Relaxed point defects in AgBi5S8 (F-43m)

Each is one defect in a periodic cell, named by the atoms that it adds and removes. Nearby atoms may have rearranged, and its site needn't be the most stable one. Unless it was free, the lattice is the bulk crystal's, which may come from another functional.

One S vacancy (Ag4Bi20S31, charge +2), relaxed in r2SCAN+rVV10:
55
Lattice="0 11.561 0 -11.561 0 0 0 0 11.561" pbc="T T T"
S -7.331 1.46 1.445
S -10.102 4.231 1.445
S -1.32 7.025 1.367
S -4.537 10.239 1.369
S -1.618 1.421 1.479
Bi -4.34 1.506 1.479
Bi -1.488 4.218 1.466
S -4.217 4.301 1.463
Bi -10.053 7.222 1.479
S -7.256 7.344 1.461
S -10.141 9.943 1.48
Bi -7.346 10.073 1.468
Bi -2.857 8.704 2.792
Bi -8.517 3.045 3.049
S -10.119 1.441 4.227
Bi -1.52 1.445 4.251
S -4.264 1.523 4.285
Bi -4.217 4.332 4.273
S -1.642 4.306 4.35
S -10.038 7.296 4.283
Bi -7.226 7.342 4.27
Bi -10.117 10.039 4.253
S -4.35 7.211 4.369
S -7.256 9.917 4.352
S -1.361 10.202 4.459
Ag -5.709 0.018 5.814
Ag -11.545 5.853 5.812
S -1.373 1.331 7.108
S -4.458 4.396 7.102
S -7.161 7.098 7.102
S -10.236 10.192 7.109
Bi -10.082 1.481 7.216
S -7.289 1.458 7.319
S -10.098 4.275 7.318
Bi -7.273 4.286 7.287
Bi -4.267 7.292 7.276
S -1.515 7.28 7.303
S -4.287 10.042 7.305
Bi -1.504 10.061 7.319
Bi -2.882 2.885 8.658
Bi -8.674 8.681 8.651
S -7.21 4.347 9.87
S -10.09 1.475 9.956
Bi -7.301 1.477 10.038
Bi -10.082 4.262 10.038
S -4.267 7.289 10.037
Bi -1.48 7.284 10.081
S -1.516 10.05 10.096
Bi -4.281 10.077 10.083
S -4.44 1.372 10.179
S -10.183 7.127 10.177
S -1.298 4.392 10.26
S -7.175 10.259 10.264
Ag -11.537 0.026 11.518
Ag -5.714 5.834 11.531

One S vacancy (Ag4Bi20S31, charge -2), relaxed in r2SCAN+rVV10:
55
Lattice="0 11.561 0 -11.561 0 0 0 0 11.561" pbc="T T T"
Ag -11.503 0.054 0.03
S -10.137 4.417 1.256
S -1.345 7.059 1.338
S -7.264 7.525 1.34
S -4.224 4.322 1.427
Bi -10.077 7.154 1.416
S -4.559 10.266 1.356
S -1.492 1.449 1.532
Bi -1.339 4.21 1.521
Bi -4.382 1.579 1.553
S -10.134 10.086 1.579
Bi -7.391 10.275 1.552
S -7.152 1.763 1.818
Bi -2.886 8.702 2.796
Bi -7.693 3.736 3.634
Bi -7.254 7.187 4.082
S -1.434 4.192 4.24
Bi -4.535 4.277 4.157
S -10.003 7.133 4.154
S -4.265 1.525 4.298
Bi -1.347 1.508 4.275
S -4.399 7.184 4.326
S -7.297 9.932 4.335
Bi -10.117 10.108 4.304
S -10.117 1.261 4.417
S -1.396 10.1 4.493
Ag -11.434 5.639 5.637
Ag -5.772 0.012 5.723
Bi -7.314 3.976 6.903
S -7.222 6.943 6.913
S -4.519 4.395 7.045
S -1.345 1.245 7.182
Bi -10.096 1.385 7.196
S -10.064 4.096 7.167
Bi -4.4 7.216 7.215
S -1.571 7.186 7.25
S -10.249 10.005 7.239
S -4.328 10.034 7.277
Bi -1.55 9.965 7.313
S -7.248 1.348 7.488
Bi -2.915 2.897 8.606
Bi -8.532 8.602 8.632
S -7.318 4.356 9.925
S -10.255 7.228 10.048
Bi -1.567 7.24 10.018
S -4.372 7.293 10.01
S -10.067 1.562 10.114
Bi -10.067 4.322 10.079
S -1.582 10.03 10.102
Bi -4.383 10.123 10.081
S -4.428 1.413 10.195
S -1.406 4.392 10.186
Bi -7.327 1.678 10.261
S -7.241 10.344 10.312
Ag -5.843 5.758 11.531

One S vacancy (Ag4Bi20S31, charge +1, atomic moments summing to 0.5 μB), loosely relaxed in r2SCAN+rVV10:
55
Lattice="0 11.561 0 -11.561 0 0 0 0 11.561" pbc="T T T"
S -7.291 1.479 1.436
S -10.081 4.271 1.435
S -1.314 7.049 1.369
S -4.512 10.246 1.37
S -1.587 1.445 1.504
Bi -4.338 1.517 1.487
Bi -1.476 4.24 1.511
S -4.221 4.31 1.46
Bi -10.043 7.223 1.486
S -7.249 7.339 1.461
S -10.116 9.975 1.505
Bi -7.322 10.084 1.514
Bi -2.858 8.703 2.817
Bi -8.476 3.086 3.094
S -10.142 1.419 4.253
S -4.304 1.528 4.277
Bi -1.522 1.482 4.282
Bi -4.372 4.34 4.261
S -1.656 4.28 4.338
Bi -7.219 7.188 4.261
S -10.032 7.257 4.276
S -7.282 9.904 4.341
Bi -10.079 10.038 4.284
S -4.373 7.188 4.371
S -1.373 10.189 4.469
Ag -5.746 0 5.774
Ag -0.003 5.816 5.77
S -1.378 1.325 7.145
S -4.479 4.402 7.086
S -7.157 7.078 7.086
S -10.24 10.186 7.147
Bi -10.079 1.484 7.205
Bi -7.268 4.292 7.186
S -7.293 1.467 7.294
S -10.091 4.27 7.293
Bi -4.279 7.282 7.264
S -1.514 7.268 7.293
S -4.295 10.045 7.295
Bi -1.511 10.053 7.304
Bi -2.879 2.917 8.662
Bi -8.643 8.684 8.658
S -7.216 4.342 9.849
S -10.072 1.492 9.983
Bi -7.281 1.498 10.031
Bi -10.061 4.281 10.03
S -4.269 7.289 10.037
Bi -1.473 7.273 10.079
S -1.517 10.046 10.093
Bi -4.29 10.086 10.08
S -4.412 1.379 10.171
S -10.178 7.152 10.169
S -1.295 4.393 10.274
S -7.171 10.264 10.277
Ag -11.535 0.026 11.531
Ag -5.736 5.819 11.516

One S vacancy (Ag4Bi20S31, charge -1, atomic moments summing to 0.6 μB), loosely relaxed in r2SCAN+rVV10:
55
Lattice="0 11.561 0 -11.561 0 0 0 0 11.561" pbc="T T T"
Ag -11.5 0.056 0.035
S -1.325 7.079 1.348
S -4.218 4.317 1.42
S -10.079 4.403 1.356
S -7.249 7.464 1.373
S -4.518 10.26 1.358
Bi -4.304 1.551 1.505
Bi -10.052 7.182 1.451
S -1.481 1.472 1.551
S -7.14 1.661 1.611
Bi -1.359 4.248 1.588
S -10.111 10.074 1.577
Bi -7.359 10.205 1.577
Bi -2.891 8.683 2.822
Bi -7.936 3.451 3.35
Bi -4.649 4.262 4.14
S -10.02 7.159 4.187
Bi -7.253 7.176 4.152
S -4.323 1.518 4.256
Bi -1.407 1.529 4.306
S -1.552 4.216 4.301
S -4.422 7.146 4.339
Bi -10.127 10.104 4.306
S -10.149 1.302 4.399
S -7.317 9.905 4.371
S -1.41 10.129 4.489
Ag -11.459 5.622 5.61
Ag -5.775 -0.001 5.72
S -4.549 4.386 7.016
S -7.226 6.98 6.97
Bi -7.313 4.188 7.118
S -1.379 1.275 7.204
Bi -10.087 1.434 7.192
S -10.095 4.167 7.244
Bi -4.328 7.223 7.209
S -10.269 10.068 7.233
S -1.557 7.206 7.255
S -4.332 10.024 7.279
Bi -1.557 9.99 7.307
S -7.283 1.392 7.401
Bi -2.891 2.945 8.614
Bi -8.575 8.659 8.648
S -7.257 4.379 9.826
S -4.318 7.287 10.005
Bi -1.524 7.251 10.04
S -4.379 1.392 10.141
S -10.045 1.543 10.099
Bi -7.301 1.576 10.123
Bi -10.086 4.288 10.105
S -10.218 7.21 10.069
S -1.556 10.036 10.104
Bi -4.326 10.099 10.078
S -1.334 4.385 10.259
S -7.219 10.344 10.343
Ag -5.775 5.788 11.507

One S vacancy (Ag4Bi20S31, charge -3, atomic moments summing to 0.7 μB), relaxed in r2SCAN+rVV10:
55
Lattice="0 11.561 0 -11.561 0 0 0 0 11.561" pbc="T T T"
Ag -11.511 0.054 0.015
Ag -5.839 5.738 0.021
S -1.369 7.104 1.318
S -4.458 10.2 1.336
S -7.174 1.463 1.444
S -10.139 4.407 1.369
Bi -10.073 7.185 1.429
S -7.302 7.325 1.421
Bi -4.384 1.507 1.478
S -1.483 1.49 1.499
S -4.273 4.267 1.454
Bi -1.346 4.252 1.548
S -10.07 10.1 1.506
Bi -7.313 10.256 1.575
Bi -2.921 8.636 2.882
Bi -7.653 3.9 3.946
Bi -7.377 6.996 4.131
S -4.257 1.456 4.236
Bi -4.556 4.185 4.19
S -10.102 7.291 4.174
Bi -1.347 1.525 4.251
S -1.428 4.22 4.254
S -7.334 10.113 4.286
Bi -10.039 10.215 4.254
S -10.124 1.412 4.402
S -4.458 7.115 4.388
S -1.405 10.152 4.44
Ag -11.31 5.576 5.549
Ag -5.868 0.101 5.677
S -1.4 1.278 7.138
Bi -10.086 1.444 7.139
Bi -7.369 4.134 7.089
S -4.543 4.382 7.097
S -7.221 6.996 7.067
S -10.293 10.103 7.144
Bi -4.382 7.224 7.197
S -1.57 7.214 7.231
Bi -1.569 9.992 7.241
S -7.322 1.426 7.331
S -10.099 4.184 7.276
S -4.362 10.032 7.251
Bi -2.894 2.917 8.615
Bi -8.61 8.671 8.613
S -7.281 4.3 10.023
Bi -1.535 7.25 10.006
S -4.329 7.261 10.038
S -1.535 10.036 10.048
S -4.385 1.363 10.144
S -10.045 1.529 10.112
S -10.219 7.191 10.076
Bi -4.335 10.063 10.051
Bi -7.298 1.538 10.24
Bi -10.045 4.274 10.197
S -1.358 4.403 10.218
S -7.165 10.241 10.267

One Ag vacancy (Ag3Bi20S32, charge -1), loosely relaxed in r2SCAN+rVV10:
55
Lattice="0 11.561 0 -11.561 0 0 0 0 11.561" pbc="T T T"
S -7.2 1.303 1.325
S -10.257 4.358 1.326
S -1.328 7.185 1.326
S -4.375 10.233 1.325
Bi -4.271 1.524 1.515
S -4.31 4.302 1.523
Bi -1.526 4.28 1.53
Bi -10.037 7.287 1.514
S -7.258 7.251 1.521
S -10.008 10.012 1.548
Bi -7.28 10.034 1.527
S -1.546 1.551 1.55
Bi -8.684 2.875 2.858
Bi -2.866 8.695 2.866
S -4.306 1.509 4.309
Bi -1.513 1.524 4.277
Bi -4.314 4.314 4.314
S -1.524 4.302 4.315
Bi -7.246 7.248 4.313
S -10.051 7.255 4.309
Bi -10.036 10.048 4.274
S -7.257 10.038 4.312
S -10.217 1.343 4.353
S -4.424 7.137 4.428
S -1.327 10.233 4.38
S -7.135 4.427 4.454
Ag -5.77 0.008 5.773
Ag -11.552 5.788 5.773
S -4.455 4.427 7.131
S -7.135 7.109 7.13
S -1.327 1.3 7.202
Bi -4.314 7.247 7.248
S -10.255 10.229 7.199
Bi -10.041 1.517 7.285
S -7.259 1.512 7.26
S -10.051 4.298 7.261
Bi -7.259 4.303 7.258
S -1.525 7.248 7.258
S -4.308 10.038 7.258
Bi -1.525 10.031 7.281
Bi -2.857 2.876 8.684
Bi -8.683 8.702 8.688
S -10.015 1.54 10.025
Bi -7.279 1.52 10.042
Bi -10.041 4.277 10.044
Bi -1.515 7.286 10.038
Bi -4.271 10.048 10.038
S -1.547 10.01 10.012
S -7.26 4.302 10.051
S -4.307 7.256 10.055
S -4.341 1.344 10.222
S -10.219 7.213 10.222
S -1.327 4.355 10.264
S -7.2 10.235 10.262
Ag -5.771 5.789 11.554

One Bi vacancy (Ag4Bi19S32, charge -3), relaxed in r2SCAN+rVV10:
55
Lattice="0 11.561 0 -11.561 0 0 0 0 11.561" pbc="T T T"
Ag -11.505 0.055 0.029
Ag -5.796 5.762 0.02
S -1.353 7.102 1.343
S -4.459 10.206 1.346
S -7.187 1.408 1.401
S -10.15 4.373 1.403
Bi -4.437 1.538 1.515
S -1.48 1.493 1.519
Bi -1.33 4.238 1.537
S -4.288 4.276 1.492
Bi -10.022 7.124 1.516
S -7.284 7.272 1.498
S -10.067 10.08 1.519
Bi -7.323 10.227 1.539
Bi -2.875 8.684 2.864
Bi -4.435 4.263 4.235
Bi -7.3 7.126 4.237
S -4.319 1.518 4.261
Bi -1.339 1.524 4.255
S -1.479 4.259 4.282
S -10.044 7.245 4.262
S -7.306 10.083 4.283
Bi -10.04 10.225 4.256
S -10.15 1.415 4.364
S -7.187 4.377 4.368
S -4.389 7.176 4.413
S -1.379 10.187 4.474
Ag -5.813 0.055 5.723
Ag -11.506 5.748 5.722
Bi -10.041 1.524 7.116
Bi -7.321 4.24 7.109
S -4.456 4.429 7.124
S -7.131 7.104 7.127
S -1.38 1.31 7.152
S -10.256 10.188 7.151
S -7.306 1.495 7.256
S -10.065 4.259 7.256
Bi -4.296 7.265 7.256
S -1.499 7.257 7.274
S -4.307 10.06 7.277
Bi -1.504 10.059 7.281
Bi -2.88 2.912 8.656
Bi -8.65 8.684 8.652
S -10.043 1.518 10.095
S -7.278 4.275 10.064
S -4.287 7.269 10.067
Bi -1.479 7.265 10.073
Bi -4.298 10.079 10.074
S -1.501 10.061 10.086
S -4.39 1.362 10.169
Bi -7.298 1.54 10.212
Bi -10.018 4.265 10.213
S -1.349 4.428 10.235
S -10.194 7.174 10.17
S -7.134 10.206 10.237

One Bi vacancy (Ag4Bi19S32, charge -2, atomic moments summing to 0.7 μB), relaxed in r2SCAN+rVV10:
55
Lattice="0 11.561 0 -11.561 0 0 0 0 11.561" pbc="T T T"
Ag -11.487 0.073 0.042
Ag -5.805 5.755 0.024
S -7.198 1.413 1.414
S -10.146 4.362 1.416
S -1.349 7.092 1.357
S -4.469 10.212 1.358
Bi -4.436 1.537 1.503
S -1.485 1.488 1.514
Bi -1.327 4.237 1.538
S -4.294 4.282 1.49
Bi -10.023 7.124 1.503
S -7.279 7.265 1.495
S -10.074 10.074 1.514
Bi -7.325 10.233 1.539
Bi -2.872 8.69 2.863
S -4.328 1.532 4.243
Bi -4.436 4.274 4.238
Bi -7.288 7.126 4.24
S -10.03 7.233 4.242
Bi -1.336 1.518 4.261
S -1.482 4.264 4.284
S -7.3 10.078 4.285
Bi -10.045 10.227 4.262
S -10.148 1.415 4.365
S -7.197 4.365 4.364
S -4.38 7.183 4.407
S -1.38 10.184 4.476
Ag -5.826 0.075 5.702
Ag -11.486 5.736 5.701
Bi -10.045 1.518 7.113
Bi -7.324 4.238 7.103
S -4.466 4.417 7.121
S -7.144 7.095 7.125
S -1.381 1.306 7.153
S -10.258 10.183 7.153
S -7.3 1.489 7.263
S -10.073 4.264 7.265
S -1.503 7.245 7.278
Bi -4.291 7.27 7.256
Bi -1.515 10.048 7.289
S -4.318 10.058 7.279
Bi -2.874 2.914 8.648
Bi -8.648 8.689 8.647
S -10.027 1.536 10.111
S -7.28 4.278 10.078
S -4.285 7.272 10.069
Bi -1.477 7.269 10.069
Bi -4.292 10.081 10.069
S -1.504 10.058 10.097
S -4.379 1.373 10.159
Bi -7.286 1.536 10.213
Bi -10.022 4.275 10.214
S -1.35 4.416 10.245
S -10.184 7.183 10.16
S -7.146 10.206 10.246

One interstitial S atom (Ag4Bi20S33, charge -2), relaxed in r2SCAN+rVV10:
57
Lattice="0 11.561 0 -11.561 0 0 0 0 11.561" pbc="T T T"
S -10.176 4.486 1.103
S -1.307 7.164 1.097
Bi -9.904 7.445 1.054
Bi -1.381 4.4 1.296
S -1.513 1.513 1.439
S -4.266 4.258 1.431
Bi -4.276 1.496 1.526
S -7.195 1.434 1.593
S -7.235 7.329 1.589
S -10.006 10.115 1.593
S -4.338 10.133 1.596
Bi -7.282 10.053 1.755
Bi -8.798 2.966 2.959
Bi -2.805 8.54 2.967
S -10.302 7.051 3.566
S -1.427 4.362 4.085
Bi -1.422 1.545 4.195
Bi -4.241 4.358 4.189
S -4.231 1.548 4.322
S -10.141 1.176 4.375
S -4.61 7.198 4.364
S -7.03 4.245 4.514
S -1.532 10.322 4.519
Bi -7.649 7.124 4.592
Bi -10.215 9.699 4.593
S -7.449 9.888 4.614
Ag -5.759 0.021 5.749
Ag -0.013 5.767 5.681
S -9.696 7.649 6.296
S -1.394 1.66 7.082
S -9.745 4.366 7.113
S -4.123 4.39 7.071
S -1.416 7.598 7.107
Bi -10.051 1.601 7.229
Bi -4.18 7.29 7.22
Bi -7.033 4.113 7.373
S -6.813 6.827 7.411
Bi -1.668 10.31 7.376
S -10.514 10.529 7.42
S -7.318 1.251 7.473
S -4.529 10.024 7.475
Bi -8.463 8.878 8.188
Bi -2.87 2.918 8.795
S -9.925 7.415 9.715
Bi -9.894 4.461 9.895
Bi -1.319 7.442 9.889
S -10.171 1.721 10.013
S -1.183 4.59 9.96
S -4.06 7.161 10.002
S -7.143 4.178 10.125
S -1.603 10.191 10.129
Bi -7.36 1.338 10.239
Bi -4.44 9.973 10.24
S -4.563 1.207 10.274
S -7.222 10.119 10.57
Ag -11.407 0.01 11.529
Ag -5.77 5.936 11.528

One interstitial S atom (Ag4Bi20S33, charge -1, atomic moments summing to 0.7 μB), loosely relaxed in r2SCAN+rVV10:
57
Lattice="0 11.561 0 -11.561 0 0 0 0 11.561" pbc="T T T"
Bi -9.919 7.426 1.058
S -10.173 4.491 1.164
S -1.297 7.168 1.159
Bi -1.394 4.387 1.395
S -7.169 1.4 1.529
Bi -4.266 1.51 1.533
S -1.496 1.54 1.476
S -4.24 4.278 1.469
S -7.238 7.322 1.547
S -10.016 10.108 1.55
S -4.377 10.165 1.529
Bi -7.281 10.058 1.667
Bi -8.756 2.944 2.931
Bi -2.833 8.585 2.934
S -10.277 7.073 3.604
Bi -1.429 1.54 4.243
Bi -4.243 4.35 4.238
S -1.42 4.365 4.194
S -4.238 1.541 4.33
S -10.145 1.197 4.381
S -4.586 7.195 4.375
S -7.058 4.307 4.504
Bi -7.542 7.175 4.537
Bi -10.167 9.804 4.537
S -7.391 9.948 4.467
S -1.471 10.289 4.507
Ag -11.481 5.862 5.646
Ag -5.765 0.013 5.764
S -9.699 7.644 6.208
S -1.386 1.578 7.112
S -4.204 4.395 7.104
Bi -10.053 1.621 7.221
S -9.832 4.386 7.186
Bi -4.16 7.288 7.216
S -1.396 7.511 7.182
S -7.297 1.339 7.408
Bi -7.098 4.17 7.359
S -6.801 6.905 7.352
S -4.44 10.044 7.409
Bi -1.609 10.244 7.361
S -10.436 10.542 7.356
Bi -8.534 8.808 8.29
Bi -2.887 2.898 8.79
S -10.019 7.322 9.785
S -10.145 1.631 10.027
Bi -9.955 4.355 9.969
S -4.149 7.191 10.021
Bi -1.425 7.381 9.965
S -7.185 4.189 10.121
S -1.24 4.534 10.094
S -1.59 10.152 10.123
Bi -7.326 1.375 10.179
Bi -4.403 10.01 10.179
S -4.532 1.242 10.273
S -7.226 10.113 10.43
Ag -11.48 0.015 11.553
Ag -5.766 5.862 11.552

One interstitial Ag atom (Ag5Bi20S32, charge +1), loosely relaxed in r2SCAN+rVV10:
57
Lattice="0 11.561 0 -11.561 0 0 0 0 11.561" pbc="T T T"
Ag -0.014 0.042 0.012
S -1.411 7.156 1.139
S -9.923 10.024 1.31
S -7.101 1.123 1.45
Bi -1.698 4.286 1.411
Bi -10.092 7.236 1.373
S -1.479 1.539 1.539
Bi -7.192 9.951 1.462
S -4.256 10.037 1.521
Bi -4.263 1.388 1.643
S -4.487 4.124 1.552
S -10.45 4.431 1.565
S -7.323 7.082 1.588
Bi -8.5 3.108 2.799
Bi -2.722 8.597 2.999
S -10.258 7.556 4.149
Bi -10.001 10.3 4.124
S -1.755 4.455 4.152
Bi -1.38 1.637 4.301
S -9.998 1.652 4.318
Bi -4.454 4.297 4.337
Bi -7.241 7.376 4.269
S -7.249 10.119 4.267
S -4.564 7.201 4.411
S -1.328 10.468 4.363
S -4.134 1.558 4.463
S -7.377 4.511 4.747
Ag -0.797 6.516 5.045
Ag -5.725 0.028 5.756
Ag -9.725 6.109 6.095
S -10.199 10.145 6.908
S -1.745 7.41 7.135
S -1.139 1.436 7.177
S -4.42 4.608 7.192
Bi -1.479 10.181 7.232
Bi -9.885 1.419 7.264
S -7.44 7.242 7.301
Bi -4.436 7.431 7.332
S -7.084 1.549 7.398
S -4.26 10.227 7.442
S -10.022 4.156 7.521
Bi -7.197 4.236 7.571
Bi -2.941 2.817 8.593
Bi -8.81 8.819 8.811
S -9.946 1.281 9.999
Bi -1.449 7.199 9.961
S -1.281 9.945 9.994
S -1.417 4.282 10.102
S -10.134 6.905 10.126
S -4.221 7.263 10.064
Bi -7.145 1.358 10.21
Bi -10.062 4.076 10.229
S -6.876 10.077 10.235
Bi -4.088 10.068 10.167
S -7.311 4.138 10.347
S -4.3 1.336 10.402
Ag -5.695 5.824 11.536

One interstitial Bi atom (Ag4Bi21S32, charge +5), relaxed in r2SCAN+rVV10:
57
Lattice="0 11.561 0 -11.561 0 0 0 0 11.561" pbc="T T T"
S -10.322 4.344 1.05
S -7.414 7.334 1.229
S -10.426 10.02 1.222
S -4.837 10.142 1.151
S -1.534 6.891 1.302
Bi -10.327 7.116 1.348
Bi -1.594 4.047 1.428
Bi -7.548 10.198 1.416
S -7.349 1.425 1.489
S -4.337 4.172 1.538
S -1.673 1.271 1.625
Bi -4.398 1.418 1.635
Bi -2.852 8.847 2.548
Bi -8.866 3.032 2.879
Bi -10.443 10.233 3.779
Bi -7.133 7.167 3.93
S -4.23 7.304 4.097
S -1.412 4.172 4.163
S -10.268 1.294 4.308
Bi -4.189 4.365 4.287
S -7.015 4.47 4.347
Bi -1.549 1.466 4.412
S -4.312 1.646 4.421
S -9.874 7.237 4.35
S -1.43 10.078 4.499
S -7.394 10.03 4.685
Ag -11.413 5.643 5.547
Ag -5.749 0.067 5.789
Bi -8.951 8.926 6.458
S -10.069 3.948 7.019
Bi -4.085 7.43 6.965
Bi -7.25 4.266 7.115
S -4.479 4.695 7.145
S -7.198 7.228 7.127
S -1.479 7.188 7.234
S -3.842 10.293 7.151
S -1.085 1.239 7.293
Bi -9.89 1.346 7.336
Bi -1.271 10.061 7.377
S -7.034 1.607 7.481
Bi -3.043 2.793 8.452
S -8.956 10.176 9.018
Bi -10.347 4.302 9.818
S -4.418 7.408 9.816
Bi -7.722 7.337 9.866
Bi -4.188 10.251 9.936
S -10.008 1.612 10.028
S -1.611 4.274 10.048
S -7.471 4.721 9.983
Bi -1.743 7.127 9.992
S -1.58 9.972 10.145
Bi -7.226 1.814 10.208
S -10.326 7.193 10.175
S -7.325 10.589 10.188
S -4.388 1.491 10.344
Ag -0.145 0.273 11.349
Ag -5.364 5.793 11.548

One interstitial Bi atom (Ag4Bi21S32, charge +3), relaxed in r2SCAN+rVV10:
57
Lattice="0 11.561 0 -11.561 0 0 0 0 11.561" pbc="T T T"
Ag -0.003 11.556 0.016
Bi -6.617 4.912 1.346
S -7.168 1.552 1.375
S -9.994 4.36 1.368
Bi -4.141 1.618 1.503
S -1.052 7.115 1.49
Bi -9.944 7.38 1.505
S -10.023 10.083 1.543
S -4.416 10.51 1.453
S -1.448 1.512 1.58
S -4.072 4.611 1.599
S -6.957 7.468 1.574
Bi -7.232 10.382 1.637
Bi -1.166 4.289 1.678
Bi -2.984 8.571 2.77
Bi -8.855 2.685 3.08
S -7.048 4.504 4.005
S -9.961 7.148 4.249
S -4.398 1.586 4.252
Bi -10.196 9.928 4.331
Bi -1.622 1.329 4.381
Bi -4.116 4.332 4.448
Bi -7.212 7.446 4.428
S -1.536 9.991 4.375
S -7.406 10.141 4.427
S -1.419 4.121 4.468
S -10.41 1.134 4.585
S -4.321 7.23 4.631
Ag -5.716 0.023 5.807
Ag -11.538 5.843 5.802
Bi -7.449 4.141 7.105
S -1.495 1.154 7.206
S -4.653 4.366 7.188
S -7.23 6.979 7.179
S -10.332 10.024 7.164
S -7.407 1.377 7.263
S -10.237 4.114 7.263
Bi -1.571 9.94 7.298
Bi -10.225 1.314 7.373
S -1.551 7.139 7.397
Bi -4.265 7.3 7.389
S -4.351 10.028 7.36
Bi -2.815 3.025 8.611
Bi -8.595 8.723 8.668
S -7.402 4.239 9.773
Bi -7.276 1.375 9.976
Bi -10.23 4.241 9.974
S -1.448 10.066 10.042
S -4.351 1.593 10.123
Ag -5.92 6.04 10.063
S -10.087 7.149 10.128
Bi -4.217 10.26 10.112
S -10.037 1.484 10.158
Bi -1.353 7.296 10.15
S -4.127 7.525 10.317
S -7.083 10.255 10.407
S -1.384 4.425 10.464

One interstitial Bi atom (Ag4Bi21S32, charge +2, atomic moments summing to 0.7 μB), loosely relaxed in r2SCAN+rVV10:
57
Lattice="0 11.561 0 -11.561 0 0 0 0 11.561" pbc="T T T"
Ag -0.009 0.015 0.029
Bi -6.507 5.03 1.075
S -7.165 1.455 1.158
S -9.922 9.981 1.307
S -10.009 4.264 1.436
S -4.302 10.553 1.44
S -1.475 1.56 1.501
Bi -4.183 1.667 1.47
S -1.016 7.165 1.519
Bi -9.905 7.294 1.53
Bi -7.164 10.316 1.534
Bi -1.193 4.294 1.745
S -4.058 4.643 1.873
S -6.932 7.453 1.943
Bi -3.052 8.504 2.757
Bi -8.555 2.787 3.035
Bi -10.186 10.045 4.143
S -4.445 1.594 4.223
S -10.406 1.298 4.317
Bi -1.643 1.345 4.318
S -10.015 7.247 4.298
S -1.569 9.975 4.252
S -7.457 10.248 4.321
S -1.472 4.093 4.521
S -7.105 4.655 4.46
Bi -4.238 4.335 4.595
Bi -7.291 7.475 4.633
S -4.374 7.235 4.743
Ag -11.529 5.841 5.753
Ag -5.711 11.553 5.759
S -10.266 10.023 6.9
S -1.488 1.092 7.107
Bi -10.239 1.292 7.138
S -7.414 1.491 7.082
Bi -7.529 4.197 7.174
Bi -1.491 9.903 7.202
S -10.303 4.107 7.291
S -4.294 10.082 7.347
S -1.559 7.063 7.422
Bi -4.247 7.356 7.433
S -4.71 4.47 7.481
S -7.244 7.149 7.636
Bi -2.797 3.03 8.618
Bi -8.812 8.788 8.882
Bi -7.287 1.323 9.844
S -10.028 1.269 9.947
Ag -5.994 6.086 9.912
S -1.3 10.031 9.925
Bi -10.259 4.053 10.003
S -7.503 4.099 9.967
S -4.358 1.63 10.105
Bi -4.098 10.248 10.088
S -10.075 6.895 10.227
Bi -1.37 7.249 10.175
S -6.895 10.116 10.295
S -4.111 7.543 10.447
S -1.5 4.429 10.521

S in place of one Ag atom (Ag3Bi20S33, charge +3), loosely relaxed in r2SCAN+rVV10:
56
Lattice="0 11.561 0 -11.561 0 0 0 0 11.561" pbc="T T T"
Ag -5.762 5.797 0.027
S -0.095 11.5 0.342
S -1.259 1.146 1.432
S -6.989 1.411 1.369
S -4.225 4.209 1.435
S -10.149 4.588 1.366
S -1.456 6.874 1.417
S -7.349 7.333 1.434
S -4.701 10.104 1.418
S -10.449 10.335 1.424
Bi -4.385 1.475 1.481
Bi -1.475 4.271 1.455
Bi -10.084 7.192 1.481
Bi -7.306 10.086 1.454
Bi -2.859 8.703 2.821
Bi -8.648 2.915 2.905
S -4.276 1.54 4.307
S -1.475 4.22 4.272
Bi -4.235 4.294 4.26
S -4.321 7.235 4.293
S -10.018 7.282 4.306
Bi -7.263 7.318 4.26
S -7.339 10.08 4.271
S -10.179 1.378 4.445
S -7.136 4.416 4.375
Bi -1.488 1.475 4.504
Bi -10.086 10.069 4.498
S -1.446 10.114 4.577
Ag -0.005 5.794 5.728
Ag -5.767 11.55 5.726
S -1.324 1.34 7.141
S -4.409 4.426 7.072
S -7.122 7.136 7.07
S -10.221 10.238 7.133
S -7.224 1.53 7.25
S -10.019 4.337 7.247
Bi -7.218 4.331 7.233
Bi -4.294 7.258 7.22
Bi -9.974 1.588 7.271
S -1.497 7.255 7.297
Bi -1.558 10.003 7.326
S -4.306 10.054 7.294
Bi -2.897 2.902 8.677
Bi -8.652 8.657 8.662
S -9.92 1.64 10.04
Bi -7.193 1.586 9.987
Bi -9.963 4.369 9.982
S -7.194 4.354 9.993
S -4.344 7.206 9.97
Bi -1.55 7.194 10.034
Bi -4.37 10 10.03
S -1.597 9.966 10.131
S -4.322 1.295 10.225
S -1.272 4.36 10.212
S -10.253 7.242 10.22
S -7.207 10.277 10.208

S in place of one Ag atom (Ag3Bi20S33, charge +1), loosely relaxed in r2SCAN+rVV10:
56
Lattice="0 11.561 0 -11.561 0 0 0 0 11.561" pbc="T T T"
Ag -5.768 5.795 0.01
S -11.046 0.535 1.145
S -4.164 4.136 1.219
S -7.431 7.401 1.21
S -6.951 1.477 1.291
S -10.093 4.62 1.299
Bi -4.341 1.408 1.401
S -1.488 6.835 1.407
Bi -10.163 7.228 1.392
Bi -7.373 10.122 1.449
S -4.727 10.078 1.406
Bi -1.448 4.188 1.466
S -1.363 0.995 1.824
S -10.565 10.213 1.806
Bi -8.794 2.776 2.768
Bi -2.749 8.815 2.787
S -7.248 4.319 4.135
Bi -4.277 4.287 4.112
Bi -7.278 7.289 4.099
S -4.284 1.555 4.237
S -10.01 7.281 4.23
S -4.27 7.296 4.155
S -1.548 4.24 4.284
S -7.32 10.019 4.269
S -10.208 1.36 4.574
Bi -1.502 1.469 4.586
Bi -10.091 10.062 4.571
S -1.422 10.137 4.763
Ag -0.013 5.844 5.696
Ag -5.716 11.537 5.695
S -4.474 4.444 6.833
S -7.13 7.107 6.824
Bi -7.258 4.316 7.014
Bi -4.298 7.27 7.056
S -7.28 1.477 7.187
S -10.1 4.264 7.2
S -1.497 7.281 7.309
S -4.258 10.074 7.309
S -1.38 1.371 7.446
Bi -10.025 1.521 7.386
S -10.161 10.156 7.433
Bi -1.519 10.02 7.535
Bi -2.931 2.991 8.737
Bi -8.558 8.611 8.75
S -7.125 4.445 9.769
S -4.43 7.144 9.808
Bi -7.111 1.663 9.892
Bi -9.902 4.429 9.903
Bi -1.659 7.154 10.045
Bi -4.389 9.909 10.044
S -9.779 1.754 10.1
S -4.176 1.184 10.172
S -1.143 4.201 10.242
S -10.389 7.353 10.163
S -7.33 10.425 10.224
S -1.731 9.806 10.337
